Relaxed surfaces of LuBO3 (P63/m)

Miller indices refer to the conventional cell with roughly a = 5.1 Å, c = 6.2 Å. A slab's termination, or an adsorbate's site, needn't be the most stable one. Unless it was free, the lattice is the bulk crystal's, which may come from another functional.

A (10-12) slab (10 B, 10 Lu and 30 O atoms), relaxed in r2SCAN:
50
Lattice="5.0793 0 0 0 10.7269 0 0 0 27.1887" pbc="T T F"
O 3.714 0.327 7.96
O 2.519 4.919 8.315
B 2.809 10.213 8.499
O 2.954 8.832 8.564
Lu 0.203 1.434 8.802
Lu 2.376 6.855 8.913
B 2.731 3.735 8.973
O 4.027 3.304 9.174
O 1.697 10.643 9.233
O 1.648 3.038 9.483
O 0.737 7.6 10.066
O 3.53 7.136 10.64
B 4.868 6.833 10.733
O 4.874 1.421 10.872
Lu 2.203 9.101 10.92
Lu 0.127 3.554 11.036
O 0.228 5.737 11.417
B 4.913 0.267 11.594
O 3.759 10.297 11.784
O 1.007 10.522 12.081
O 3.676 3.85 12.652
O 1.333 3.624 12.916
B 2.607 3.175 13.214
O 2.269 8.453 13.167
Lu 0 5.267 13.594
Lu 2.54 10.631 13.594
O 2.81 2.082 14.022
B 2.473 7.36 13.975
O 3.747 6.911 14.273
O 1.404 6.685 14.537
O 4.072 0.013 15.108
O 1.32 0.238 15.405
B 0.167 10.268 15.594
O 4.852 4.798 15.772
Lu 4.952 6.981 16.152
Lu 2.876 1.434 16.269
O 0.205 9.114 16.316
O 1.55 3.399 16.549
B 0.211 3.702 16.455
O 4.342 2.935 17.123
O 3.431 7.497 17.706
O 1.052 7.231 18.015
O 3.383 10.619 17.956
B 2.348 6.8 18.216
Lu 2.703 3.68 18.276
Lu 4.876 9.101 18.387
O 2.125 1.703 18.624
B 2.27 0.322 18.69
O 2.56 5.616 18.874
O 1.365 10.208 19.229

A (13-42) slab (20 B, 20 Lu and 60 O atoms), relaxed in r2SCAN with the first 40 atoms held:
100
Lattice="10.7269 0 0 3.7036 11.276 0 0 0 25.9847" pbc="T T F"
O 1.818 3.268 11.021
B 9.296 0.688 11.103
O 8.644 8.572 11.081
O 10.402 1.5 11.206
Lu 1.852 1.062 11.292
Lu 3.704 6.7 11.292
O 4.029 0.625 11.377
B 5.135 1.437 11.481
O 9.49 4.829 11.502
O 5.589 10.133 11.563
O 5.037 5.181 12.215
B 9.392 8.573 12.237
O 12.641 11.153 12.155
O 10.498 9.385 12.34
Lu 10.823 3.309 12.426
Lu 12.675 8.947 12.426
O 4.125 8.51 12.511
O 5.882 1.438 12.636
B 5.231 9.322 12.614
O 12.709 6.742 12.696
O 1.429 1.79 13.349
O 9.033 7.762 13.288
B 5.784 5.182 13.37
O 6.89 5.994 13.474
O 11.244 5.119 13.645
Lu 9.067 5.556 13.559
Lu 10.919 11.194 13.559
B 12.35 5.931 13.748
O 9.101 3.351 13.83
O 5.978 9.323 13.77
O 5.425 4.371 14.422
B 2.176 1.791 14.504
O 12.252 9.675 14.482
O 3.282 2.603 14.607
Lu 5.459 2.165 14.693
Lu 7.311 7.803 14.693
O 7.637 1.728 14.779
B 8.742 2.54 14.882
O 2.37 5.932 14.903
O 9.197 11.236 14.964
O 4.048 10.882 7.705
O 6.969 0.271 7.812
O 9.114 2.456 7.844
Lu 10.219 4.139 7.996
Lu 9.205 0.312 8.061
O 5.945 3.789 8.15
B 10.507 10.321 8.394
O 11.76 9.645 8.61
B 4.94 10.383 8.575
O 9.331 9.775 8.787
Lu 7.035 2.283 8.887
O 12.004 4.009 8.851
O 11.12 7.396 8.938
O 7.057 8.226 8.929
O 4.852 9.011 8.872
O 9.031 5.352 9.226
B 5.722 7.983 9.17
O 5.844 11.218 9.22
Lu 9.075 7.566 9.283
B 11.953 8.388 9.312
O 5.283 6.829 9.761
B 2.1 4.095 9.947
Lu 5.366 4.51 9.937
O 8.526 0.762 9.992
O 3.168 4.952 10.021
Lu 7.469 10.15 10.104
O 12.863 8.32 10.327
O 5.437 2.239 10.413
O 7.528 3.945 10.438
B 8.638 4.681 10.433
O 3.486 10.558 15.547
O 1.874 0.988 15.572
B 13.104 9.822 15.552
O 8.879 6.183 15.658
Lu 3.545 4.353 15.881
O 9.512 2.465 15.993
O 7.847 9.551 15.963
Lu 5.649 9.993 16.048
B 8.915 10.409 16.037
O 5.732 7.674 16.224
B 9.789 6.115 16.673
Lu 12.667 6.937 16.702
O 5.171 3.285 16.765
B 5.293 6.52 16.815
O 12.711 9.151 16.759
O 10.622 7.107 17.047
Lu 11.004 0.945 17.098
O 6.163 5.492 17.113
O 3.957 6.278 17.056
O 9.738 10.494 17.133
O 1.684 4.728 17.198
B 6.075 4.12 17.409
O 9.981 4.858 17.375
B 11.234 4.182 17.59
O 5.07 10.714 17.835
Lu 8.833 2.915 17.923
Lu 11.523 10.364 17.989
O 8.924 0.772 18.141
O 11.069 2.957 18.173
O 6.967 3.621 18.279

A (11-22) slab (12 B, 12 Lu and 36 O atoms), relaxed in r2SCAN with the first 26 atoms held:
60
Lattice="7.9667 0 0 0 8.7976 0 0 0 27.0326" pbc="T T F"
O 6.872 0.555 11.376
O 6.742 5.428 11.533
Lu 4.728 0 11.56
O 2.715 3.37 11.586
Lu 0.745 4.399 11.56
O 2.584 8.242 11.744
O 2.101 5.983 12.327
B 5.91 5.865 12.538
B 1.927 7.331 12.538
O 5.736 7.213 12.749
O 5.253 4.954 13.332
Lu 7.092 0 13.516
O 5.123 1.029 13.49
Lu 3.109 4.399 13.516
O 1.095 7.769 13.543
O 0.965 3.844 13.7
O 0.482 1.584 14.284
B 4.291 1.466 14.495
B 0.308 2.933 14.495
O 4.117 2.815 14.705
O 3.634 0.555 15.289
O 3.504 5.428 15.446
Lu 1.49 0 15.473
O 7.443 3.37 15.5
Lu 5.473 4.399 15.473
O 7.313 8.242 15.657
O 7.744 5.866 7.574
O 5.278 8.362 7.586
Lu 7.312 7.963 7.942
B 0.716 5.961 8.576
O 1.318 7.211 8.726
B 4.994 7.719 8.742
O 0.053 0.813 9.311
O 6.02 6.904 9.275
O 0.716 5.007 9.54
Lu 6.342 4.735 9.561
O 3.962 7.918 9.576
Lu 2.132 0.102 9.794
O 4.528 3.832 10.027
B 7.409 1.438 10.427
O 3.689 1.606 10.369
O 7.428 2.791 10.577
B 3.667 2.976 10.636
O 6.787 6.042 16.286
B 6.517 7.414 16.427
B 2.841 5.939 16.563
O 2.585 7.266 16.741
Lu 0.152 4.468 17.19
O 5.544 7.917 17.235
O 1.502 0.964 17.27
Lu 3.855 0.316 17.462
O 2.329 5.012 17.507
O 4.392 2.486 17.745
O 6.189 3.99 17.701
B 1.489 1.664 18.418
O 0.847 2.892 18.54
B 5.284 3.347 18.451
Lu 2.953 3.507 19.054
O 2.506 1.394 19.309
O 4.909 3.717 19.699
